Relaxed point defects in YHf3N4 (P63/mmc)

Each is one defect in a periodic cell, named by the atoms that it adds and removes. Nearby atoms may have rearranged, and its site needn't be the most stable one. Unless it was free, the lattice is the bulk crystal's, which may come from another functional.

Cu in place of one Y atom (CuHf42N56Y13), relaxed in r2SCAN:
112
Lattice="6.4849 5.6161 0 1.6212 -8.4242 0 -14.5911 -8.4242 -21.4892" pbc="T T T"
Hf -11.34 -14.045 -21.479
Hf -12.968 -11.223 -21.486
Hf -9.736 -11.236 -21.487
Hf -6.492 -11.237 -21.477
Hf -11.342 -8.431 -21.486
Hf -8.109 -8.417 -21.479
Hf -9.728 -5.615 -21.474
N -11.348 -12.168 -20.184
N -8.106 -12.165 -20.183
N -12.969 -9.365 -20.185
N -9.729 -9.36 -20.183
N -6.485 -9.359 -20.194
N -11.352 -6.555 -20.185
N -8.102 -6.555 -20.185
Hf -9.701 -13.091 -18.876
Hf -11.347 -10.296 -18.855
Hf -8.109 -10.299 -18.895
Hf -4.859 -10.301 -18.893
Hf -9.751 -7.475 -18.878
Hf -6.483 -7.487 -18.893
Hf -8.106 -4.71 -18.876
N -6.479 -11.252 -17.694
N -9.715 -11.227 -17.662
N -11.356 -8.42 -17.661
N -8.121 -8.417 -17.693
N -4.846 -8.415 -17.694
N -9.724 -5.618 -17.66
N -6.482 -5.63 -17.662
Cu -6.482 -9.363 -16.801
Y -8.061 -12.131 -16.101
Y -9.678 -9.346 -16.103
Y -3.294 -9.343 -16.101
Y -8.091 -6.61 -16.1
Y -4.869 -6.601 -16.104
Y -6.518 -3.715 -16.102
N -9.723 -5.618 -14.561
N -6.478 -5.635 -14.562
N -3.225 -5.604 -14.562
N -4.878 -2.802 -14.561
N -6.478 -11.276 -14.494
N -8.143 -8.405 -14.493
N -4.827 -8.402 -14.493
Hf -8.072 -10.278 -13.376
Hf -4.892 -10.279 -13.373
Hf -6.482 -7.523 -13.374
Hf -4.862 -4.68 -13.361
Hf -3.211 -7.468 -13.343
Hf -8.103 -4.714 -13.339
Hf -3.272 -1.855 -13.338
N -6.485 -9.359 -12.036
N -3.253 -9.359 -12.028
N -4.862 -6.549 -12.035
N -1.617 -6.541 -12.029
N -6.481 -3.746 -12.036
N -3.245 -3.747 -12.035
N -1.614 -0.946 -12.03
Hf -4.855 -8.424 -10.749
Hf -1.619 -8.425 -10.738
Hf -6.482 -5.615 -10.737
Hf -3.243 -5.611 -10.737
Hf -0.002 -5.625 -10.749
Hf -4.867 -2.81 -10.736
Hf -1.628 -2.802 -10.749
N -4.868 -10.292 -9.444
N -3.243 -7.486 -9.441
N -0.001 -7.49 -9.439
N -4.864 -4.682 -9.446
N -1.618 -4.678 -9.445
N -3.245 -1.872 -9.439
N -0.001 -1.875 -9.445
Hf -3.245 -9.359 -8.118
Hf -1.622 -6.553 -8.118
Hf 1.621 -6.554 -8.122
Hf -3.246 -3.746 -8.119
Hf -0.001 -3.744 -8.116
Hf -1.625 -0.937 -8.117
Hf 1.619 -0.934 -8.119
N -1.623 -8.423 -6.935
N -3.244 -5.615 -6.936
N -0.003 -5.615 -6.938
N 3.24 -5.613 -6.936
N -1.624 -2.806 -6.938
N 1.618 -2.808 -6.937
N -0.005 -0.001 -6.935
Y -0.004 -7.484 -5.367
Y -1.624 -4.677 -5.366
Y 1.619 -4.68 -5.366
Y -3.247 -1.871 -5.366
Y 0 -1.871 -5.366
Y 3.238 -1.87 -5.369
Y 1.617 0.936 -5.366
N -0.004 -5.615 -3.797
N 3.24 -5.615 -3.798
N -1.624 -2.805 -3.796
N 1.617 -2.807 -3.797
N 4.862 -2.808 -3.797
N -0.004 0 -3.797
N 3.24 0.003 -3.798
Hf 1.62 -6.551 -2.622
Hf -0.004 -3.744 -2.616
Hf 3.24 -3.741 -2.611
Hf -1.62 -0.937 -2.613
Hf 1.623 -0.934 -2.612
Hf 4.861 -0.937 -2.612
Hf 3.242 1.875 -2.613
N 1.623 -4.684 -1.289
N 4.865 -4.679 -1.297
N -0.001 -1.873 -1.296
N 3.241 -1.872 -1.295
N 6.488 -1.868 -1.291
N 1.617 0.936 -1.29
N 4.863 0.938 -1.295

Cu in place of one Hf atom (CuHf41N56Y14), relaxed in r2SCAN:
112
Lattice="6.4849 5.6161 0 1.6212 -8.4242 0 -14.5911 -8.4242 -21.4892" pbc="T T T"
Hf -11.348 -14.049 -21.485
Cu -14.187 -8.182 -21.323
N -11.351 -12.166 -20.203
N -8.174 -12.211 -20.172
N -12.913 -9.406 -20.176
N -9.736 -9.359 -20.205
N -6.5 -9.288 -20.171
N -8.099 -6.564 -20.208
N -11.343 -6.546 -20.204
Hf -8.09 -10.319 -18.918
Hf -4.871 -10.301 -18.882
Hf -9.724 -7.485 -18.882
Hf -8.113 -4.654 -18.912
Hf -9.748 -13.127 -18.838
Hf -11.317 -10.311 -18.843
Hf -6.491 -7.457 -18.838
N -9.707 -11.24 -17.682
N -6.48 -11.232 -17.695
N -11.349 -8.427 -17.695
N -8.101 -8.428 -17.695
N -4.883 -8.439 -17.68
N -9.72 -5.614 -17.693
N -6.488 -5.598 -17.685
Y -8.104 -12.169 -16.132
Y -9.721 -9.359 -16.118
Y -6.489 -9.366 -16.129
Y -3.239 -9.365 -16.114
Y -8.108 -6.552 -16.117
Y -4.861 -6.555 -16.115
Y -6.483 -3.746 -16.129
N -8.105 -8.426 -14.552
N -9.726 -5.616 -14.551
N -4.865 -2.811 -14.552
N -6.484 -11.235 -14.548
N -4.863 -8.427 -14.548
N -6.486 -5.617 -14.549
N -3.241 -5.617 -14.549
Hf -4.865 -10.296 -13.364
Hf -6.488 -7.491 -13.366
Hf -3.238 -7.489 -13.365
Hf -8.107 -4.679 -13.361
Hf -4.864 -4.678 -13.367
Hf -1.619 -4.682 -13.362
Hf -3.243 -1.874 -13.364
N -6.484 -9.362 -12.04
N -3.243 -9.36 -12.041
N -4.865 -6.552 -12.043
N -1.624 -6.553 -12.041
N -6.485 -3.747 -12.04
N -3.245 -3.745 -12.04
N -1.622 -0.937 -12.041
Hf -4.865 -8.424 -10.744
Hf -1.62 -8.426 -10.745
Hf -6.486 -5.618 -10.743
Hf -3.243 -5.616 -10.745
Hf -0.004 -5.618 -10.746
Hf -4.868 -2.807 -10.744
Hf -1.623 -2.81 -10.745
N -4.866 -10.298 -9.449
N -3.245 -7.49 -9.449
N -0.002 -7.487 -9.448
N -4.865 -4.682 -9.45
N -1.623 -4.681 -9.447
N -3.246 -1.874 -9.449
N -0.004 -1.872 -9.449
Hf -3.245 -9.361 -8.124
Hf -4.87 -6.553 -8.126
Hf -1.624 -6.556 -8.124
Hf 1.618 -6.555 -8.128
Hf -3.25 -3.745 -8.123
Hf -0.001 -3.743 -8.126
Hf -1.624 -0.938 -8.128
N -1.625 -8.423 -6.938
N -3.247 -5.618 -6.941
N -0.002 -5.619 -6.941
N 3.238 -5.617 -6.938
N -1.626 -2.808 -6.94
N 1.616 -2.808 -6.937
N -0.004 0 -6.94
Y -0.006 -7.494 -5.359
Y -1.625 -4.681 -5.376
Y 1.619 -4.682 -5.372
Y -3.247 -1.868 -5.372
Y -0.005 -1.871 -5.359
Y 3.231 -1.874 -5.374
Y 1.614 0.936 -5.358
N -0.002 -5.643 -3.815
N 3.236 -5.619 -3.793
N -1.613 -2.797 -3.809
N 1.616 -2.806 -3.798
N 4.862 -2.808 -3.799
N -0.005 0 -3.796
N 3.213 0.01 -3.808
Hf 0.001 -3.78 -2.651
Hf 4.83 -0.928 -2.658
Hf 3.267 1.893 -2.651
Hf 1.608 -6.576 -2.579
Hf 3.242 -3.741 -2.614
Hf -1.596 -0.925 -2.567
Hf 1.59 -0.929 -2.581
N 1.619 -4.67 -1.285
N 4.858 -4.687 -1.286
N -0.002 -1.944 -1.323
N 3.249 -1.871 -1.284
N 6.416 -1.843 -1.322
N 4.863 0.934 -1.29
N 1.678 0.972 -1.332
Hf 1.585 -2.784 -0.008
Hf 4.915 -2.8 0
Hf 3.235 -0.008 -0.006
Hf 6.504 -0.035 -0.015
Hf 4.882 2.857 -0.003

Cu in place of one N atom (CuHf42N55Y14), relaxed in r2SCAN:
112
Lattice="6.4849 5.6161 0 1.6212 -8.4242 0 -14.5911 -8.4242 -21.4892" pbc="T T T"
Hf -12.961 -11.266 -21.487
Hf -9.702 -11.21 -21.485
Hf -11.381 -8.414 -21.486
N -8.129 -12.206 -20.195
N -11.327 -12.129 -20.197
N -12.947 -9.401 -20.199
N -9.772 -9.359 -20.197
Cu -6.484 -9.361 -20.213
N -11.304 -6.557 -20.197
N -8.127 -6.512 -20.198
Hf -9.744 -13.123 -18.866
Hf -11.347 -10.298 -18.867
Hf -9.702 -7.496 -18.865
Hf -8.114 -4.655 -18.865
Hf -8.173 -10.338 -18.793
Hf -6.485 -7.411 -18.79
Hf -6.415 -1.908 -18.788
N -9.724 -5.617 -17.667
N -9.757 -11.258 -17.637
N -6.483 -11.263 -17.627
N -11.309 -8.44 -17.639
N -8.129 -8.407 -17.625
N -4.835 -8.412 -17.625
N -6.489 -5.575 -17.639
Y -8.103 -12.172 -16.089
Y -9.722 -9.362 -16.086
Y -6.485 -9.359 -16.121
Y -3.233 -9.357 -16.087
Y -8.109 -6.551 -16.089
Y -4.864 -6.557 -16.084
Y -6.483 -3.74 -16.086
N -6.485 -11.235 -14.527
N -8.105 -8.421 -14.526
N -4.86 -8.425 -14.527
N -9.725 -5.616 -14.532
N -6.484 -5.614 -14.53
N -3.243 -5.618 -14.529
N -4.859 -2.807 -14.53
Hf -4.864 -10.293 -13.35
Hf -6.484 -7.489 -13.349
Hf -3.236 -7.487 -13.342
Hf -8.107 -4.682 -13.34
Hf -4.862 -4.678 -13.345
Hf -1.617 -4.68 -13.35
Hf -3.243 -1.869 -13.341
N -6.485 -9.359 -12.031
N -3.243 -9.362 -12.028
N -4.866 -6.552 -12.027
N -1.622 -6.548 -12.028
N -6.483 -3.743 -12.027
N -3.24 -3.746 -12.027
N -1.616 -0.937 -12.027
Hf -4.863 -8.428 -10.743
Hf -1.622 -8.424 -10.74
Hf -6.487 -5.614 -10.738
Hf -3.242 -5.617 -10.74
Hf 0.001 -5.618 -10.743
Hf -4.862 -2.805 -10.738
Hf -1.622 -2.806 -10.743
N -3.244 -7.487 -9.45
N -4.863 -4.681 -9.452
N -1.622 -4.681 -9.451
N 0.001 -1.872 -9.451
N -4.866 -10.295 -9.45
N -0.001 -7.488 -9.45
N -3.242 -1.874 -9.449
Hf -3.244 -9.361 -8.131
Hf -4.865 -6.552 -8.129
Hf -1.619 -6.555 -8.129
Hf 1.62 -6.553 -8.135
Hf -3.246 -3.743 -8.129
Hf -0.001 -3.745 -8.129
Hf -1.623 -0.938 -8.129
N -1.622 -8.421 -6.952
N -3.243 -5.617 -6.951
N 1.62 -2.809 -6.95
N -0.002 -5.616 -6.948
N 3.241 -5.616 -6.948
N -1.623 -2.809 -6.95
N -0.002 0 -6.95
Y 0.003 -7.489 -5.39
Y -1.624 -4.679 -5.395
Y 1.616 -4.683 -5.391
Y -3.244 -1.872 -5.394
Y -0.001 -1.873 -5.394
Y 3.237 -1.872 -5.393
Y 1.618 0.94 -5.388
N -0.006 -5.62 -3.83
N 3.237 -5.614 -3.831
N -1.624 -2.808 -3.834
N 1.621 -2.806 -3.833
N 4.859 -2.806 -3.835
N 0.001 0.002 -3.831
N 3.242 -0.003 -3.833
Hf 0.007 -3.746 -2.658
Hf -1.624 -0.928 -2.658
Hf 3.236 1.867 -2.659
Hf 1.621 -6.552 -2.605
Hf 3.232 -3.746 -2.647
Hf 1.622 -0.926 -2.647
Hf 4.868 -0.947 -2.65
N 6.452 -1.888 -1.351
N 1.653 0.919 -1.352
N 4.897 -4.655 -1.332
N 1.621 -4.644 -1.35
N 0.005 -1.917 -1.332
N 3.242 -1.869 -1.303
N 4.824 0.952 -1.33
Hf 3.319 -5.571 -0.072
Hf 0 -0.092 -0.072
Hf 6.406 0.044 -0.072
Hf 4.863 2.813 -0.002

Zr in place of one Y atom (Hf42N56Y13Zr), relaxed in r2SCAN:
112
Lattice="6.4849 5.6161 0 1.6212 -8.4242 0 -14.5911 -8.4242 -21.4892" pbc="T T T"
Hf -11.347 -14.039 -21.482
Hf -12.972 -11.235 -21.484
Hf -9.726 -11.234 -21.484
Hf -11.347 -8.422 -21.484
Hf -8.107 -8.422 -21.481
Hf -9.727 -5.616 -21.485
Hf -8.107 -2.81 -21.481
N -11.354 -12.17 -20.185
N -8.114 -12.168 -20.18
N -12.969 -9.354 -20.187
N -9.723 -9.364 -20.186
N -6.484 -9.362 -20.178
N -11.345 -6.561 -20.18
N -8.101 -6.545 -20.179
Hf -9.731 -13.111 -18.863
Hf -11.347 -10.297 -18.871
Hf -8.102 -10.297 -18.852
Hf -9.718 -7.491 -18.864
Hf -6.485 -7.493 -18.852
Hf -8.107 -4.674 -18.862
Hf -4.865 -10.294 -18.85
N -9.729 -11.238 -17.682
N -6.481 -11.209 -17.657
N -11.34 -8.427 -17.683
N -8.082 -8.437 -17.656
N -4.881 -8.437 -17.658
N -9.725 -5.617 -17.682
N -6.483 -5.611 -17.682
Y -8.102 -12.154 -16.117
Y -9.703 -9.375 -16.117
Zr -6.485 -9.361 -16.118
Y -3.253 -9.369 -16.117
Y -8.09 -6.561 -16.118
Y -4.883 -6.567 -16.117
Y -6.482 -3.721 -16.117
N -6.481 -11.21 -14.578
N -8.082 -8.438 -14.579
N -4.881 -8.437 -14.577
N -9.724 -5.618 -14.553
N -6.483 -5.611 -14.552
N -3.245 -5.622 -14.551
N -4.854 -2.812 -14.551
Hf -8.1 -10.296 -13.383
Hf -4.865 -10.292 -13.385
Hf -6.483 -7.492 -13.384
Hf -3.244 -7.493 -13.371
Hf -8.106 -4.672 -13.371
Hf -4.861 -4.679 -13.365
Hf -3.233 -1.874 -13.37
N -6.484 -9.36 -12.057
N -3.238 -9.368 -12.055
N -1.629 -6.552 -12.054
N -1.615 -0.929 -12.054
N -4.868 -6.553 -12.048
N -6.482 -3.738 -12.048
N -3.237 -3.747 -12.047
Hf -4.861 -8.425 -10.752
Hf -0.002 -5.618 -10.753
Hf -1.621 -2.807 -10.754
Hf -1.621 -8.423 -10.749
Hf -6.489 -5.617 -10.749
Hf -3.241 -5.619 -10.749
Hf -4.863 -2.806 -10.749
N -4.867 -10.297 -9.456
N -3.245 -7.488 -9.454
N 0.001 -7.488 -9.454
N -4.864 -4.68 -9.456
N -1.622 -4.679 -9.456
N -3.243 -1.874 -9.455
N 0 -1.873 -9.456
Hf -3.245 -9.361 -8.132
Hf -4.866 -6.552 -8.131
Hf -1.624 -6.554 -8.132
Hf 1.618 -6.551 -8.131
Hf -3.245 -3.744 -8.13
Hf -0.003 -3.745 -8.129
Hf -1.625 -0.935 -8.132
N -1.624 -8.423 -6.941
N -3.246 -5.615 -6.941
N -0.004 -5.613 -6.943
N 3.239 -5.616 -6.94
N -1.623 -2.807 -6.942
N 1.618 -2.807 -6.942
N -0.004 0.001 -6.94
Y -0.003 -7.487 -5.372
Y -1.624 -4.679 -5.372
Y 1.619 -4.678 -5.372
Y -3.246 -1.87 -5.372
Y -0.004 -1.87 -5.372
Y 3.24 -1.871 -5.373
Y 1.619 0.938 -5.371
N -0.002 -5.615 -3.802
N 3.239 -5.616 -3.801
N -1.624 -2.807 -3.803
N 1.618 -2.807 -3.804
N 4.861 -2.808 -3.804
N -0.004 0.002 -3.802
N 3.239 0.001 -3.803
Hf 1.62 -6.55 -2.614
Hf -0.002 -3.742 -2.611
Hf 3.241 -3.742 -2.613
Hf -1.624 -0.936 -2.611
Hf 1.62 -0.935 -2.614
Hf 4.863 -0.935 -2.614
Hf 3.242 1.873 -2.612
N 1.622 -4.681 -1.289
N 4.862 -4.679 -1.291
N 0.002 -1.869 -1.29
N 3.242 -1.871 -1.288
N 6.486 -1.87 -1.288
N 1.62 0.935 -1.287
N 4.864 0.935 -1.29

Zr in place of one Hf atom (Hf41N56Y14Zr), relaxed in r2SCAN:
112
Lattice="6.4849 5.6161 0 1.6212 -8.4242 0 -14.5911 -8.4242 -21.4892" pbc="T T T"
Hf -11.353 -14.056 -21.487
Hf -12.98 -11.219 -21.486
Hf -9.709 -11.227 -21.487
N -11.346 -12.167 -20.201
N -8.139 -12.19 -20.169
N -12.929 -9.378 -20.169
N -9.73 -9.356 -20.197
N -6.483 -9.318 -20.168
N -8.105 -6.558 -20.196
N -11.34 -6.549 -20.197
Hf -9.724 -13.107 -18.859
Hf -11.343 -10.297 -18.857
Hf -8.093 -10.3 -18.882
Hf -4.868 -10.301 -18.879
Hf -9.723 -7.488 -18.87
Hf -6.483 -7.486 -18.86
Hf -8.102 -4.672 -18.88
N -9.719 -11.233 -17.68
N -6.479 -11.232 -17.677
N -11.342 -8.422 -17.681
N -8.102 -8.425 -17.68
N -4.86 -8.426 -17.679
N -9.721 -5.618 -17.68
N -6.479 -5.614 -17.68
Y -8.1 -12.17 -16.115
Y -9.72 -9.362 -16.113
Y -6.481 -9.361 -16.115
Y -3.239 -9.362 -16.113
Y -4.858 -6.553 -16.109
Y -8.101 -6.55 -16.113
Y -6.479 -3.744 -16.115
N -6.479 -11.232 -14.549
N -8.102 -8.424 -14.548
N -4.858 -8.425 -14.548
N -9.722 -5.617 -14.547
N -6.48 -5.616 -14.548
N -3.237 -5.616 -14.548
N -4.858 -2.808 -14.548
Hf -4.86 -10.295 -13.361
Hf -6.481 -7.487 -13.361
Hf -3.237 -7.487 -13.363
Hf -8.101 -4.678 -13.36
Hf -4.859 -4.679 -13.363
Hf -1.616 -4.68 -13.36
Hf -3.238 -1.871 -13.363
N -6.483 -9.359 -12.037
N -3.239 -9.359 -12.036
N -4.859 -6.551 -12.037
N -1.62 -6.552 -12.037
N -6.481 -3.743 -12.038
N -3.24 -3.742 -12.037
N -1.619 -0.936 -12.037
Hf -4.864 -8.423 -10.744
Hf -1.618 -8.422 -10.744
Hf -6.484 -5.615 -10.744
Hf -3.241 -5.615 -10.744
Hf 0.002 -5.615 -10.744
Hf -4.864 -2.809 -10.743
Hf -1.618 -2.807 -10.743
N -4.862 -10.295 -9.451
N -3.242 -7.488 -9.451
N -4.862 -4.678 -9.45
N -1.622 -4.68 -9.45
N -3.242 -1.871 -9.451
N 0.002 -1.871 -9.45
N 0 -7.488 -9.45
Hf -3.244 -9.36 -8.125
Hf -4.865 -6.551 -8.127
Hf -1.622 -6.551 -8.125
Hf 1.62 -6.552 -8.127
Hf -3.244 -3.744 -8.124
Hf 0 -3.743 -8.126
Hf -1.621 -0.935 -8.126
N -1.623 -8.422 -6.94
N -3.244 -5.614 -6.94
N 0 -5.614 -6.94
N 3.241 -5.613 -6.94
N -1.623 -2.805 -6.94
N 1.621 -2.806 -6.939
N -0.002 0.002 -6.939
Y -0.002 -7.486 -5.373
Y -1.622 -4.676 -5.379
Y 1.621 -4.68 -5.374
Y -3.242 -1.867 -5.375
Y 0.001 -1.869 -5.373
Y 3.239 -1.868 -5.375
Y 1.619 0.94 -5.373
N 0 -5.616 -3.808
N 3.24 -5.611 -3.807
N -1.621 -2.803 -3.809
N 1.622 -2.804 -3.807
N 4.862 -2.807 -3.806
N -0.001 0.003 -3.811
N 3.239 0.004 -3.808
Hf 1.623 -6.558 -2.607
Hf 0.003 -3.744 -2.627
Hf 3.243 -3.741 -2.618
Hf -1.612 -0.928 -2.609
Hf 1.614 -0.929 -2.606
Hf 4.863 -0.933 -2.63
Hf 3.245 1.877 -2.629
N 1.625 -4.671 -1.292
N 4.86 -4.68 -1.291
N 0.003 -1.911 -1.32
N 3.25 -1.873 -1.291
N 6.45 -1.852 -1.318
N 4.865 0.937 -1.287
N 1.66 0.961 -1.319
Zr 0.003 0.001 0.001
Hf 3.229 -0.002 -0.001
Hf 6.501 -0.01 -0.001
Hf 4.873 2.827 -0.001

Zr in place of one N atom (Hf42N55Y14Zr), relaxed in r2SCAN:
112
Lattice="6.4849 5.6161 0 1.6212 -8.4242 0 -14.5911 -8.4242 -21.4892" pbc="T T T"
N -11.351 -12.168 -20.264
N -11.357 -6.558 -20.25
N -8.107 -6.541 -20.251
N -8.12 -12.176 -20.247
N -12.955 -9.371 -20.247
N -9.718 -9.368 -20.249
N -6.487 -9.339 -20.245
Hf -9.743 -13.116 -18.946
Hf -11.33 -10.303 -18.943
Hf -8.093 -10.301 -18.901
Hf -4.871 -10.304 -18.904
Hf -9.727 -7.487 -18.924
Hf -6.486 -7.469 -18.945
Hf -8.107 -4.669 -18.9
N -9.802 -11.253 -17.755
N -4.842 -8.347 -17.754
N -6.427 -5.672 -17.756
N -11.239 -8.463 -17.747
N -8.13 -8.31 -17.745
N -9.813 -5.693 -17.745
Zr -6.48 -11.228 -16.65
Y -3.34 -9.456 -16.151
Y -8.474 -12.395 -16.114
Y -9.597 -9.393 -16.149
Y -6.5 -8.923 -16.111
Y -4.862 -6.553 -16.121
Y -8.144 -6.422 -16.148
Y -6.104 -3.952 -16.107
N -8.128 -8.386 -14.512
N -4.852 -8.411 -14.501
N -9.747 -5.654 -14.512
N -6.476 -5.633 -14.5
N -3.258 -5.614 -14.504
N -4.819 -2.807 -14.512
N -6.481 -11.235 -14.367
Hf -4.856 -10.292 -13.36
Hf -8.107 -4.688 -13.361
Hf -1.626 -4.676 -13.36
Hf -6.483 -7.471 -13.296
Hf -3.256 -7.495 -13.298
Hf -4.848 -4.689 -13.297
Hf -3.242 -1.873 -13.321
N -6.483 -9.371 -12.01
N -3.259 -9.37 -12.017
N -4.863 -6.553 -12.005
N -1.611 -6.544 -12.009
N -3.225 -3.752 -12.017
N -6.496 -3.74 -12.01
N -1.622 -0.917 -12.015
Hf -4.858 -8.418 -10.724
Hf -1.623 -8.439 -10.724
Hf -6.479 -5.624 -10.725
Hf -3.254 -5.614 -10.726
Hf 0.001 -5.616 -10.727
Hf -4.849 -2.802 -10.724
Hf -1.633 -2.801 -10.725
N -4.871 -10.296 -9.44
N -3.231 -7.484 -9.433
N 0.002 -7.484 -9.44
N -4.873 -4.676 -9.432
N -1.617 -4.685 -9.438
N -3.243 -1.871 -9.426
N 0 -1.883 -9.434
Hf -3.245 -9.365 -8.123
Hf -1.625 -6.554 -8.11
Hf 1.623 -6.554 -8.112
Hf -3.242 -3.743 -8.123
Hf 0 -3.741 -8.109
Hf -1.624 -0.934 -8.124
Hf 1.62 -0.936 -8.117
N -1.624 -8.423 -6.94
N -3.243 -5.615 -6.939
N -0.001 -5.615 -6.945
N 3.242 -5.618 -6.938
N -1.621 -2.806 -6.939
N 1.621 -2.808 -6.938
N -0.002 -0.002 -6.937
Y 0.001 -7.488 -5.381
Y -1.624 -4.682 -5.383
Y 1.62 -4.678 -5.384
Y -3.243 -1.874 -5.388
Y -0.002 -1.873 -5.383
Y 3.245 -1.873 -5.386
Y 1.62 0.939 -5.384
N 0 -5.619 -3.827
N 3.242 -5.616 -3.828
N -1.621 -2.804 -3.828
N 1.62 -2.806 -3.826
N 4.863 -2.809 -3.828
N -0.001 -0.001 -3.827
N 3.236 -0.001 -3.826
Hf 3.241 -3.745 -2.652
Hf 1.624 -6.553 -2.641
Hf -0.003 -3.75 -2.649
Hf -1.622 -0.932 -2.641
Hf 1.619 -0.936 -2.642
Hf 4.861 -0.933 -2.648
Hf 3.248 1.872 -2.646
N 1.62 -4.673 -1.333
N 4.86 -4.684 -1.334
N 0.002 -1.866 -1.331
N 3.248 -1.875 -1.332
N 6.49 -1.877 -1.333
N 1.613 0.932 -1.333
N 4.864 0.938 -1.331
Hf 3.226 0.014 -0.052
Hf 6.483 -0.02 -0.054
Hf 1.622 -8.421 0.001
Hf 3.237 -5.625 -0.047
Hf 1.619 -2.801 -0.045
Hf 4.872 -2.811 -0.046
Hf 4.88 2.816 -0.05

W in place of one Y atom (Hf42N56WY13), relaxed in r2SCAN:
112
Lattice="6.4849 5.6161 0 1.6212 -8.4242 0 -14.5911 -8.4242 -21.4892" pbc="T T T"
Hf -11.338 -14.041 -21.468
Hf -12.974 -11.225 -21.477
Hf -9.727 -11.241 -21.476
Hf -6.492 -11.237 -21.467
Hf -11.336 -8.421 -21.477
Hf -8.107 -8.414 -21.468
Hf -9.725 -5.613 -21.469
N -11.356 -12.169 -20.173
N -8.115 -12.166 -20.161
N -12.965 -9.351 -20.175
N -9.722 -9.364 -20.173
N -6.48 -9.359 -20.165
N -11.344 -6.564 -20.163
N -8.095 -6.543 -20.162
Hf -9.715 -13.102 -18.867
Hf -11.345 -10.295 -18.862
Hf -8.099 -10.294 -18.857
Hf -4.866 -10.293 -18.85
Hf -9.729 -7.479 -18.868
Hf -6.482 -7.495 -18.852
Hf -8.107 -4.688 -18.867
N -9.727 -11.237 -17.67
N -11.338 -8.425 -17.671
N -9.722 -5.616 -17.666
N -6.483 -5.61 -17.671
N -6.48 -11.168 -17.639
N -8.047 -8.454 -17.637
N -4.912 -8.456 -17.639
Y -8.087 -12.124 -16.117
Y -9.668 -9.376 -16.117
W -6.482 -9.357 -16.116
Y -3.281 -9.368 -16.116
Y -8.07 -6.585 -16.116
Y -4.9 -6.592 -16.116
Y -6.495 -3.688 -16.116
N -6.479 -11.17 -14.595
N -8.047 -8.454 -14.595
N -4.912 -8.456 -14.593
N -9.722 -5.617 -14.566
N -6.481 -5.61 -14.562
N -3.242 -5.62 -14.562
N -4.853 -2.808 -14.561
Hf -8.093 -10.294 -13.382
Hf -4.865 -10.291 -13.38
Hf -6.481 -7.493 -13.38
Hf -3.229 -7.485 -13.37
Hf -8.106 -4.686 -13.364
Hf -4.859 -4.677 -13.37
Hf -3.243 -1.864 -13.365
N -6.482 -9.357 -12.068
N -3.235 -9.368 -12.07
N -4.867 -6.553 -12.058
N -1.633 -6.549 -12.069
N -6.478 -3.735 -12.061
N -3.233 -3.749 -12.058
N -1.609 -0.925 -12.07
Hf -4.853 -8.428 -10.764
Hf -1.618 -8.423 -10.763
Hf -6.488 -5.606 -10.756
Hf -3.243 -5.622 -10.755
Hf -0.004 -5.62 -10.766
Hf -4.854 -2.807 -10.754
Hf -1.621 -2.797 -10.767
N -4.868 -10.295 -9.46
N -3.242 -7.487 -9.453
N 0.001 -7.488 -9.452
N -4.861 -4.681 -9.457
N -1.618 -4.674 -9.46
N -3.241 -1.872 -9.452
N 0.006 -1.874 -9.461
Hf -3.241 -9.357 -8.134
Hf -1.619 -6.554 -8.133
Hf -4.866 -6.548 -8.131
Hf 1.623 -6.549 -8.134
Hf -3.243 -3.745 -8.131
Hf 0.001 -3.744 -8.123
Hf -1.624 -0.935 -8.133
N -1.621 -8.422 -6.945
N -3.242 -5.614 -6.946
N -0.001 -5.613 -6.948
N 3.243 -5.614 -6.946
N -1.621 -2.806 -6.948
N 1.621 -2.807 -6.949
N -0.003 0.002 -6.946
Y -0.001 -7.485 -5.373
Y -1.622 -4.677 -5.37
Y 1.622 -4.679 -5.371
Y -3.245 -1.871 -5.371
Y 0.001 -1.87 -5.368
Y 3.242 -1.871 -5.375
Y 1.621 0.936 -5.37
N -0.001 -5.614 -3.794
N 3.242 -5.615 -3.794
N -1.621 -2.806 -3.796
N 1.618 -2.807 -3.796
N 4.865 -2.808 -3.797
N -0.003 0.002 -3.795
N 3.244 0.002 -3.796
Hf 1.622 -6.55 -2.62
Hf -0.001 -3.744 -2.607
Hf 3.242 -3.74 -2.61
Hf -1.62 -0.937 -2.606
Hf 1.624 -0.933 -2.613
Hf 4.865 -0.937 -2.612
Hf 3.246 1.877 -2.61
N 1.629 -4.684 -1.282
N 4.864 -4.68 -1.292
N 0.005 -1.869 -1.291
N 3.243 -1.87 -1.285
N 6.488 -1.863 -1.284
N 1.618 0.934 -1.281
N 4.865 0.937 -1.291
